Relaxed crystal structures

MgNi(CO3)2 (R-3), relaxed in r2SCAN:
{"group": "R-3", "cell": {"a": 4.616, "c": 14.794}, "sites": [["Ni", "3a", 0, 0, 0], ["Mg", "3b", 0, 0, 0.5], ["C", "6c", 0, 0, 0.2514], ["O", "18f", 0.2784, 0.0003, 0.2509]]}

Be6CN3 (R-3), relaxed in r2SCAN:
{"group": "R-3", "cell": {"a": 8.996, "c": 7.015}, "sites": [["C", "6c", 0, 0, 0.1129], ["N", "18f", 0.3572, 0.0862, 0.9422], ["Be", "18f", 0.18, 0.176, 0.2009], ["Be", "18f", 0.4187, 0.0168, 0.7567]]}

Mn2Be12C7 (R-3), relaxed in r2SCAN:
{"group": "R-3", "cell": {"a": 8.411, "c": 7.788}, "sites": [["C", "3a", 0, 0, 0], ["C", "18f", 0.4152, 0.1301, 0.9936], ["Mn", "6c", 0, 0, 0.2515], ["Be", "18f", 0.246, 0.1923, 0.0765], ["Be", "18f", 0.4178, 0.1374, 0.7573]]}

Ni3Si(BO3)2(CO3)2 (R-3), relaxed in r2SCAN:
{"group": "R-3", "cell": {"a": 4.521, "c": 28.718}, "sites": [["Si", "3a", 0, 0, 0], ["Ni", "3b", 0, 0, 0.5], ["Ni", "6c", 0, 0, 0.2538], ["C", "6c", 0, 0, 0.1235], ["B", "6c", 0, 0, 0.3688], ["O", "18f", 0.7164, 0.0002, 0.1235], ["O", "18f", 0.3211, 0.0364, 0.3696]]}

NiAl(BO3)(CO3) (R-3), relaxed in r2SCAN:
{"group": "R-3", "cell": {"a": 4.555, "c": 28.576}, "sites": [["Ni", "3a", 0, 0, 0], ["Ni", "3b", 0, 0, 0.5], ["Al", "6c", 0, 0, 0.2569], ["C", "6c", 0, 0, 0.1233], ["B", "6c", 0, 0, 0.377], ["O", "18f", 0.7279, 0.0204, 0.1239], ["O", "18f", 0.2928, -0.0143, 0.3778]]}

Ni3Ge(BO3)2(CO3)2 (R-3), relaxed in r2SCAN:
{"group": "R-3", "cell": {"a": 4.573, "c": 28.933}, "sites": [["Ge", "3a", 0, 0, 0], ["Ni", "3b", 0, 0, 0.5], ["Ni", "6c", 0, 0, 0.2519], ["C", "6c", 0, 0, 0.1243], ["B", "6c", 0, 0, 0.371], ["O", "18f", 0.7187, -0.0008, 0.1243], ["O", "18f", 0.3101, 0.0202, 0.3717]]}

WBe6Al2C6 (R-3), relaxed in r2SCAN:
{"group": "R-3", "cell": {"a": 5.249, "c": 14.988}, "sites": [["W", "3a", 0, 0, 0], ["Al", "6c", 0, 0, 0.3334], ["C", "18f", 0.3325, 0.0006, 0.0851], ["Be", "18f", 0.3299, -0.003, 0.2099]]}
